Relaxed structures: amorphous Ta45Y45Al10 oxide

A learned potential made each cell by melting and quenching, and DFT then relaxed it at 0 K.

A cell of the glass, with its volume free (Al4O66Ta15Y15), relaxed in r2SCAN+rVV10:
100
Lattice="10.7813 0 0 0 10.7813 0 0 0 10.7813" pbc="T T T"
O 0.941 7.117 0.018
O 9.138 0.653 0.079
Y 1.863 2.58 0.115
O 2.61 4.703 0.233
O 3.499 9.558 0.168
O 5.637 3.922 0.719
Y 4.099 6.086 0.86
O 4.887 1.1 1
Ta 9.866 7.067 1.014
O 7.556 9.974 1.31
Y 9.367 3.672 1.44
Al 6.055 2.412 1.471
O 0.286 2.269 1.575
O 8.172 6.515 1.626
Y 1.848 9.426 1.688
Al 8.779 0.461 1.825
O 2.376 0.984 1.905
O 7.721 1.932 1.893
O 10.584 5.49 1.86
O 10.425 10.565 2.261
O 2.836 7.232 2.366
O 5.99 7.781 2.429
O 0.051 8.089 2.375
Ta 4.192 0.711 2.879
O 4.972 5.435 2.913
Ta 6.849 5.879 2.949
O 3.812 9.679 2.905
O 7.702 4.229 2.975
O 5.265 2.578 3.051
O 1.906 3.649 3.232
Ta 6.963 9.298 3.179
Ta 1.192 1.904 3.305
Y 1.228 6.121 3.417
O 5.989 0.248 3.472
O 8.54 8.253 3.614
O 8.474 10.735 3.626
O 9.99 2.428 3.721
Ta 10.081 9.428 3.801
Y 4.313 7.648 4.054
O 1.193 10.148 4.101
O 3.174 1.576 4.231
Y 7.281 2.169 4.226
Y 3.904 3.826 4.362
O 6.861 6.272 4.728
O 6.113 8.871 4.797
O 10.737 4.992 4.877
O 0.494 7.842 4.924
O 3.056 5.876 5.013
O 0.966 1.911 5.314
O 3.483 9.335 5.44
Ta 10.258 3.26 5.501
O 5.789 3.479 5.594
O 8.421 3.59 5.605
O 9.796 9.863 5.733
Ta 1.694 9.242 5.843
O 7.144 0.714 6.043
Y 7.214 5.201 6.573
Y 5.41 9.96 6.553
Y 0.351 6.187 6.713
O 3.409 3.562 6.827
Ta 8.688 0.039 6.9
O 9.555 1.712 6.969
O 4.987 7.573 7.044
O 2.084 7.716 6.969
O 4.461 1.145 7.095
O 0.44 3.711 7.143
Y 3.444 5.876 7.296
O 1.507 10.361 7.323
Y 1.896 1.795 7.385
Ta 5.164 2.852 7.351
O 9.226 5.513 7.641
O 5.388 5.025 7.941
O 7.357 9.641 7.908
O 7.111 3.323 8.025
O 10.411 7.926 7.976
O 7.23 6.968 8.14
O 1.574 5.784 8.519
O 4.541 9.548 8.591
Y 9.59 3.344 8.71
O 9.362 10.499 8.724
Ta 8.976 7.147 8.839
Ta 5.468 7.662 8.901
Y 1.827 8.413 9.125
O 0.494 1.74 9.2
O 4.922 2.929 9.282
O 3.021 1.164 9.489
O 3.729 7.099 9.502
Ta 6.301 4.245 9.722
O 6.393 0.589 9.772
Al 10.581 0.292 9.872
Ta 4.414 0.087 10.029
Ta 7.748 10.106 10.011
Al 1.189 5.429 10.194
O 9.522 5.95 10.167
O 5.937 6.099 10.222
O 6.367 8.744 10.189
O 0.185 3.979 10.335
O 8.042 3.738 10.368
O 9.017 8.39 10.396
O 0.893 9.896 10.456

A cell of the glass, with its volume free (Al3O66Ta15Y16), relaxed in r2SCAN+rVV10:
100
Lattice="11.0168 0 0 0 11.0168 0 0 0 11.0168" pbc="T T T"
Y 0.452 1.826 0.394
O 0.764 8.679 0.375
Y 2.666 9.833 0.498
O 3.194 2.308 0.574
O 8.053 6.053 0.562
O 3.755 7.869 0.691
O 10.974 6.271 0.895
O 9.19 9.119 0.873
Y 7.62 10.7 0.973
O 1.128 3.974 1.106
O 4.609 10.935 1.111
O 3.124 5.479 1.285
Ta 10.447 8.007 1.646
O 1.145 0.109 1.741
Ta 2.921 3.635 1.823
Y 6.45 5.293 1.924
O 10.703 2.392 2.435
O 4.715 3.847 2.518
Y 10.2 4.691 2.5
O 8.226 1.173 2.636
O 3.077 9.313 2.74
O 8.078 4.156 2.825
O 6.612 9.909 2.84
O 5.267 6.808 3.012
O 9.574 6.902 2.986
Y 3.084 7.092 2.967
Ta 4.914 10.866 3.005
O 5.651 1.472 3.203
O 0.347 8.806 3.176
Ta 1.575 10.348 3.431
O 1.217 6.042 3.498
O 3.114 0.587 3.632
Ta 9.74 1.333 3.665
O 2.467 3.368 3.7
Y 7.057 2.819 4.258
Al 4.287 3.957 4.317
O 0.544 0.751 4.446
O 5.929 4.759 4.455
O 9.336 10.638 4.524
O 3.432 5.397 4.845
O 10.693 4.63 4.852
Y 10.647 7.121 4.949
Y 7.365 9.756 4.943
O 5.088 10.165 4.922
O 9.214 2.493 5.031
Al 1.586 5.033 4.998
Ta 5.541 6.605 4.962
O 7.121 7.538 5.131
O 3.959 7.823 5.188
Y 2.325 1.741 5.291
O 1.889 9.713 5.287
O 4.556 2.616 5.513
O 6.923 0.949 5.769
Al 3.637 9.534 5.754
O 1.311 6.408 6.181
O 9.438 8.669 6.2
O 1.802 3.681 6.332
Ta 9.353 4.152 6.306
O 7.508 3.971 6.354
Y 10.633 10.622 6.443
O 3.571 0.296 6.551
O 9.328 6.09 6.561
Ta 5.386 1.22 6.764
O 5.26 6.092 6.788
Y 3.164 6.739 7.182
O 1.34 1.231 7.323
Ta 8.439 7.623 7.529
O 6.781 8.613 7.536
O 3.515 9.054 7.487
O 9.786 3.314 7.858
O 0.926 9.642 8.01
O 9.458 0.109 8.114
O 5.922 2.407 8.098
Ta 2.28 3.122 8.113
O 5.702 10.883 8.082
Y 5.993 4.6 8.204
O 3.593 4.44 8.289
Ta 2.407 10.768 8.253
O 3.414 1.699 8.638
O 7.651 6.109 8.598
Ta 5.432 9.116 8.864
O 9.31 8.264 8.956
O 4.56 7.33 9.107
Y 8.469 1.745 9.173
O 10.355 5.79 9.282
O 1.15 3.414 9.566
O 3.824 10.23 9.639
O 7.499 3.759 9.717
O 2.121 6.076 9.778
Y 10.481 9.926 9.824
O 1.487 0.183 9.986
Ta 8.617 5.186 10.08
Y 4.857 1.23 10.324
O 6.396 9.323 10.36
Ta 0.577 5.134 10.495
O 6.916 1.125 10.58
Ta 3.855 6.373 10.65
O 9.67 0.75 10.8
O 5.333 5.24 10.796
O 9.927 3.948 10.964

A cell of the glass, with its volume free (Al3O67Ta16Y15), relaxed in r2SCAN+rVV10:
101
Lattice="10.9548 0 0 0 10.9548 0 0 0 10.9548" pbc="T T T"
Ta 3.002 8.243 0.011
O 7.413 1.75 0.139
O 10.877 10.032 0.103
O 3.876 2.401 0.289
O 1.438 7.322 0.281
O 10.15 1.932 0.459
O 1.478 3.836 0.55
O 5.54 0.14 0.709
O 2.898 9.973 0.838
O 8.081 9.902 0.896
Ta 8.139 5.925 1.036
O 6.707 4.507 1.068
Ta 10.875 0.405 1.347
Y 4.888 5.882 1.359
O 9.582 7.222 1.42
O 9.418 4.547 1.517
Y 0.533 5.573 1.552
O 1.589 1.241 1.655
O 4.138 7.924 1.701
Y 8.368 2.541 1.871
O 6.908 6.986 2.02
O 3.084 5.204 2.282
Al 5.429 0.524 2.401
Y 2.745 2.946 2.353
Al 2.48 10.754 2.411
O 9.498 0.682 2.643
Y 8.231 8.717 2.723
O 6.399 1.923 2.771
O 0.783 10.179 2.813
O 3.784 0.929 2.884
O 5.859 9.756 3.079
O 1.276 6.821 3.234
O 1.007 4.301 3.413
Ta 4.546 8.463 3.53
O 3.03 9.465 3.624
O 4.535 6.502 3.884
Ta 2.479 5.705 4.187
O 8.648 2.485 4.34
O 9.797 8.269 4.319
O 8.067 10.452 4.254
Al 9.375 0.821 4.422
O 3.455 3.814 4.433
Y 0.966 8.659 4.378
O 9.081 5.597 4.552
O 7.207 7.844 4.664
O 0.106 1.623 4.806
Y 6.449 2.606 4.808
Y 10.401 3.875 4.912
O 5.875 0.465 5.328
O 2.559 7.304 5.364
O 5.037 8.797 5.507
Ta 6.878 9.72 5.493
Ta 9.05 7.094 5.641
O 6.7 4.538 5.693
Y 5.73 6.433 5.817
O 1.481 4.723 5.961
O 9.761 10.921 6.001
O 1.574 10.029 6.114
Ta 3.13 3.543 6.328
Ta 0.682 0.703 6.401
O 4.688 2.433 6.367
O 1.972 2.045 6.642
O 4.031 5.251 6.598
O 10.664 6.759 6.582
O 8.327 8.834 6.622
O 7.213 2.448 7.042
O 9.641 4.224 7.118
O 7.744 6.371 7.11
Y 3.222 8.789 7.118
Ta 5.565 0.961 7.298
O 7.004 10.578 7.287
Ta 7.69 4.29 7.445
O 4.105 10.807 7.582
O 4.861 7.325 7.741
Ta 9.197 10.262 7.876
O 10.708 0.912 8.024
Ta 0.477 5.495 7.958
O 3.323 3.755 8.336
O 10.599 9.188 8.295
O 2.229 6.261 8.35
O 5.934 4.924 8.484
Ta 4.109 5.662 8.649
O 0.744 3.818 8.849
Y 6.643 7.797 9.002
O 5.572 1.459 9.129
O 8.514 0.626 9.172
O 8.058 3.775 9.267
O 2.882 9.097 9.307
O 8.28 9.18 9.341
Y 9.839 2.468 9.355
O 10.568 6.24 9.357
O 2.103 1.453 9.592
O 5.792 9.694 9.682
Y 3.885 0.195 10.07
Ta 2.502 3.17 10.073
Y 6.023 3.274 10.27
O 7.934 6.579 10.281
O 4.479 7.058 10.255
Y 10.073 8.2 10.274
O 4.052 4.707 10.402
Ta 7.168 10.803 10.522

A cell of the glass, with its volume free (Al4O66Ta15Y15), relaxed in r2SCAN+rVV10:
100
Lattice="11.0222 0 0 0 11.0222 0 0 0 11.0222" pbc="T T T"
Ta 10.363 0.697 0.023
O 1.062 6.998 0.01
O 8.505 0.169 0.14
O 3.403 8.07 0.134
O 3.516 2.001 0.193
O 9.51 2.612 0.238
O 7.255 5.564 0.342
Ta 2.804 6.154 0.262
O 9.959 4.98 0.412
O 10.813 9.936 0.445
O 6.277 2.802 0.508
O 1.798 4.562 0.521
Ta 7.918 3.758 0.552
O 4.331 4.902 0.681
Ta 5.131 8.863 0.748
O 9.239 7.372 0.85
O 7.095 8.816 0.796
Ta 0.277 3.551 0.897
O 0.738 1.721 1.142
Al 7.319 7.077 1.26
O 5.452 10.868 1.277
Ta 4.336 3.137 1.382
O 5.532 7.098 1.564
Y 9.019 9.514 1.608
O 9.783 0.609 2.222
O 2.603 6.411 2.303
O 1.939 9.673 2.306
O 7.991 4.078 2.388
Y 9.75 5.931 2.612
O 4.61 9.107 2.648
O 5.16 2.124 2.749
O 2.964 3.605 2.702
O 0.118 4.065 2.71
O 7.781 6.985 2.999
O 0.211 7.454 3.147
Ta 5.564 10.883 3.189
Ta 1.889 8.133 3.31
O 7.257 0.809 3.388
Ta 3.116 5.173 3.813
Y 5.612 7.308 3.772
O 4.946 5.034 3.882
O 9.205 9.681 3.863
Y 1.945 0.22 3.989
Ta 9.243 0.747 3.998
Y 6.736 3.051 4.017
O 4.091 0.233 4.173
O 6.448 9.452 4.3
O 8.888 2.539 4.487
O 3.337 7.19 4.495
O 0.055 1.154 4.624
O 9.68 5.18 4.697
Y 10.953 3.392 4.923
O 1.626 9.239 4.889
O 2.067 4.595 5.26
Ta 8.091 9.006 5.322
O 6.977 4.583 5.528
O 8.22 0.045 5.67
O 6.971 7.349 5.66
O 9.46 7.618 5.658
Ta 8.348 5.856 5.821
O 5.335 2.281 5.971
O 2.595 0.781 6.132
Y 3.116 8.724 6.534
O 1.609 7.02 6.926
O 10.428 10.504 6.968
Ta 4.305 1.179 7.122
O 0.36 3.192 7.07
Y 10.978 8.372 7.147
O 4.801 10.385 7.124
O 8.143 9.213 7.23
O 8.476 2.1 7.364
O 8.778 5.004 7.355
Y 6.686 3.388 7.496
O 4.612 7.603 7.504
Ta 8.75 0.235 7.608
Y 1.665 5.037 7.649
Y 1.046 0.75 7.671
O 1.79 9.582 8.032
O 2.917 1.89 8.416
O 5.826 5.149 8.418
Y 6.177 8.98 8.367
O 5.509 1.775 8.555
Y 9.905 3.409 8.702
Al 4.69 6.422 8.746
O 7.387 10.855 8.814
O 10.943 5.494 8.911
O 10.006 0.965 9.07
O 3.137 5.833 9.341
O 8.494 6.769 9.289
O 10.695 8.336 9.304
O 7.843 3.983 9.564
Al 7.073 5.764 9.578
O 5.863 7.226 9.821
O 0.81 3.007 9.889
O 1.311 0.39 10.01
Al 2.204 1.915 10.05
O 5.117 9.878 10.073
Ta 10.158 6.741 10.163
Y 1.539 9.208 10.258
Y 6.308 0.734 10.434

A cell of the glass, with its volume free (Al3O66Ta15Y16), relaxed in r2SCAN+rVV10:
100
Lattice="10.8678 0 0 0 10.8678 0 0 0 10.8678" pbc="T T T"
O 9.614 9.797 0.062
O 9.062 1.625 0.206
O 7.171 6.682 0.226
O 5.035 0.507 0.427
Y 2.902 1.186 0.443
O 9.049 4.791 0.653
O 1.566 10.365 0.711
O 5.413 4.653 0.809
Y 10.632 3.069 0.929
O 0.802 7.888 1.259
Ta 8.77 0.064 1.384
Ta 7.324 5.09 1.353
O 3.844 8.614 1.379
O 7.504 9.317 1.39
Y 3.066 4.583 1.751
O 1.872 2.611 1.913
O 0.717 5.078 1.888
Ta 2.051 9.046 1.972
O 7.118 0.842 2.05
O 3.525 0.551 2.541
O 9.451 1.765 2.628
O 7.11 3.489 2.553
Y 5.408 10.292 2.555
O 7.39 6.089 2.931
O 9.543 10.096 2.92
O 4.412 6.088 3.074
Y 8.487 8.144 3.116
Al 2.86 1.956 3.289
O 3.957 3.332 3.528
O 2.18 7.544 3.461
O 1.319 10.036 3.478
Ta 7.608 1.905 3.622
Ta 0.159 5.403 3.677
O 10.391 7.156 3.915
Y 5.71 4.552 4.037
Y 10.817 0.865 4.158
O 6.787 8.902 4.193
O 4.239 9.088 4.183
O 6.126 0.852 4.274
O 9.747 4.21 4.271
Ta 3.842 7.345 4.402
O 1.749 1.985 4.615
O 1.635 5.009 4.659
O 8.762 1.304 5.105
O 6.955 3.114 5.114
Y 0.951 8.605 5.06
O 8.654 7.932 5.656
O 10.508 10.322 5.824
Y 2.693 3.512 5.902
O 4.508 4.859 5.881
O 2.738 7.108 5.947
O 5.497 7.192 5.866
Ta 6.931 8.598 6.046
Y 8.809 3.591 6.306
O 3.779 1.598 6.401
Y 6.018 1.354 6.45
O 7.463 10.355 6.528
O 10.449 2.134 6.734
O 2.43 9.42 6.792
Ta 9.251 0.332 6.966
O 0.402 7.657 6.982
O 6.925 4.787 7.181
O 9.376 5.59 7.213
Ta 5.348 5.766 7.366
Ta 3.088 0.171 7.457
Ta 9.482 7.456 7.453
O 7.866 1.845 7.567
O 5.052 10.442 7.551
Ta 2.346 7.54 7.845
O 7.325 7.605 7.807
O 1.357 0.77 7.922
O 1.841 3.371 7.915
O 9.391 9.409 8.057
O 4.092 4.418 8.328
O 4.175 7.202 8.341
O 1.733 5.89 8.426
Ta 0.32 2.484 8.619
O 9.807 0.862 8.761
O 5.301 1.977 8.854
O 9.454 3.361 8.908
Y 8.201 5.195 9.202
Al 2.463 4.465 9.323
O 5.912 5.51 9.311
O 3.353 0.043 9.361
Al 8.274 1.866 9.438
O 9.547 7.067 9.408
O 1.582 8.365 9.369
O 7.325 0.225 9.638
Ta 5.438 10.807 9.571
Y 0.438 10.267 9.677
Ta 5.253 3.649 9.794
O 5.689 8.964 9.928
Y 7.925 8.721 10.026
O 7.156 3.307 10.081
O 0.804 4.155 10.086
O 0.839 1.637 10.279
Y 0.676 6.449 10.549
O 3.47 3.294 10.553
O 2.901 5.837 10.749
Y 4.781 7.113 10.719

A cell of the glass, with its volume free (Al3O67Ta16Y15), relaxed in r2SCAN+rVV10:
101
Lattice="11.1655 0 0 0 11.1655 0 0 0 11.1655" pbc="T T T"
Ta 5.277 6.23 0.041
O 1.019 0.166 0.437
O 1.992 8.7 0.387
O 6.979 9.069 0.74
O 6.784 0.912 0.782
O 10.574 4.307 1.129
Ta 5.818 10.403 1.154
O 5.892 4.787 1.491
Y 8.16 4.944 1.511
O 9.501 6.812 1.62
O 10.644 9.303 1.626
O 4.114 0.832 1.669
O 4.592 6.894 1.683
O 1.283 6.433 1.813
Y 5.564 2.581 1.904
O 4.499 9.537 2.348
O 7.664 2.879 2.535
Ta 0.068 5.272 2.61
Y 2.806 8.07 2.558
O 10.078 1.087 2.861
Ta 9.803 8.273 2.926
O 4.096 4.065 2.96
O 6.336 10.977 3.14
O 7.199 6.17 3.158
Ta 5.345 5.588 3.317
O 8.144 8.778 3.321
O 2.146 10.255 3.296
Ta 3.732 0.138 3.44
O 1.248 4.155 3.466
O 9.558 4.252 3.645
Ta 9.048 2.343 3.684
O 2.417 1.635 3.971
Al 2.791 3.437 3.961
O 10.454 6.644 3.969
O 4.942 1.702 4.127
O 4.553 7.104 4.112
Y 6.079 8.761 4.1
Y 0.506 0.227 4.213
O 1.819 7.512 4.433
O 10.756 9.261 4.367
O 4.523 10.395 4.91
O 7.825 1.68 4.998
O 6.064 4.954 5.038
Ta 6.273 0.556 5.096
Y 8.494 5.759 5.13
O 10.472 1.965 5.23
O 3.322 3.949 5.527
Ta 0.377 7.764 5.52
O 7.029 10.065 5.67
O 6.948 7.382 5.78
O 1.735 0.374 6.312
O 9.514 7.444 6.252
Al 5.916 6.042 6.422
Y 3.369 2.059 6.604
O 0.642 6.224 6.582
O 5.432 1.044 6.743
Ta 10.729 3.036 6.746
O 9.68 4.567 6.667
O 1.019 8.987 6.807
O 1.331 3.333 6.862
Ta 7.973 8.616 7.091
Y 2.517 5.311 7.174
O 4.466 6.514 7.16
O 9.148 10.055 7.159
O 7.12 5.412 7.56
Ta 2.061 10.335 7.723
O 3.687 9.332 7.827
O 6.341 8.866 8.025
O 3.604 3.592 8.222
O 10.499 2.104 8.331
Y 10.364 6.351 8.312
Al 4.086 7.699 8.4
Y 5.432 10.75 8.488
O 3.215 0.599 8.57
O 7.313 2.84 8.744
O 2.498 7.025 8.702
O 8.599 7.706 8.678
Y 9.698 0.061 8.81
O 7.434 0.285 9.214
O 0.817 10.385 9.152
Ta 7.378 4.632 9.268
O 0.783 5.009 9.275
O 9.249 4.862 9.585
O 5.447 4.795 9.787
O 4.799 7.566 10.02
Ta 3.689 3.679 10.065
O 10.936 7.709 10.218
Y 11.015 3.347 10.308
Ta 7.618 1.76 10.428
O 9.685 9.979 10.513
O 9.427 1.658 10.602
O 2.077 2.758 10.564
Y 1.64 6.638 10.619
O 4.829 10.539 10.685
O 4.759 2.346 10.789
Y 8.703 8.035 10.837
Y 2.987 0.692 10.876
O 7.24 6.232 10.88
O 7.438 3.551 11.108
O 3.431 5.278 11.097
Ta 0.374 9.669 11.103
